Relaxed structures: TiPdAl

One point defect at a time was put into TiPdAl: Al vacancy; Ti-on-Pd antisite. The perfect cell has 36 atoms. Its lattice was held, and the atoms relaxed.

A neutral Al vacancy in TiPdAl (P63/mmc), 36-atom cell, relaxed in r2SCAN:
{"group": "P-62m", "cell": {"a": 7.714, "c": 10.627}, "sites": [["Al", "1b", 0, 0, 0.5], ["Al", "2c", "1/3", "2/3", 0], ["Al", "2d", "1/3", "2/3", 0.5], ["Al", "6i", 0, 0.3274, 0.2502], ["Pd", "2e", 0, 0, 0.1876], ["Pd", "3f", 0, 0.3166, 0], ["Pd", "3g", 0, 0.3281, 0.5], ["Pd", "4h", "1/3", "2/3", 0.2492], ["Ti", "6i", 0, 0.6598, 0.1227], ["Ti", "6i", 0, 0.6676, 0.3717]]}

A neutral Al vacancy in TiPdAl (P63/mmc), 36-atom cell, relaxed in PBEsol:
{"group": "P-62m", "cell": {"a": 7.692, "c": 10.486}, "sites": [["Al", "1a", 0, 0, 0], ["Al", "2c", "1/3", "2/3", 0], ["Al", "2d", "1/3", "2/3", 0.5], ["Al", "6i", 0, 0.6738, 0.2498], ["Pd", "2e", 0, 0, 0.3165], ["Pd", "3f", 0, 0.6715, 0], ["Pd", "3g", 0, 0.6839, 0.5], ["Pd", "4h", "1/3", "2/3", 0.2509], ["Ti", "6i", 0, 0.3327, 0.1284], ["Ti", "6i", 0, 0.3407, 0.3776]]}

A neutral Ti-on-Pd antisite in TiPdAl (P63/mmc), 36-atom cell, relaxed in r2SCAN:
{"group": "P-62m", "cell": {"a": 7.714, "c": 10.627}, "sites": [["Al", "2e", 0, 0, 0.2648], ["Al", "3f", 0, 0.3433, 0], ["Al", "3g", 0, 0.3277, 0.5], ["Al", "4h", "1/3", "2/3", 0.2484], ["Pd", "1b", 0, 0, 0.5], ["Pd", "2c", "1/3", "2/3", 0], ["Pd", "2d", "1/3", "2/3", 0.5], ["Pd", "6i", 0, 0.3292, 0.2446], ["Ti", "1a", 0, 0, 0], ["Ti", "6i", 0, 0.658, 0.3818], ["Ti", "6i", 0, 0.6723, 0.1279]]}

A neutral Ti-on-Pd antisite in TiPdAl (P63/mmc), 36-atom cell, relaxed in PBEsol:
{"group": "P-62m", "cell": {"a": 7.692, "c": 10.486}, "sites": [["Al", "2e", 0, 0, 0.2367], ["Al", "3f", 0, 0.6716, 0], ["Al", "3g", 0, 0.6571, 0.5], ["Al", "4h", "1/3", "2/3", 0.2514], ["Pd", "1a", 0, 0, 0], ["Pd", "2c", "1/3", "2/3", 0], ["Pd", "2d", "1/3", "2/3", 0.5], ["Pd", "6i", 0, 0.6707, 0.2545], ["Ti", "1b", 0, 0, 0.5], ["Ti", "6i", 0, 0.3277, 0.3725], ["Ti", "6i", 0, 0.3415, 0.1183]]}
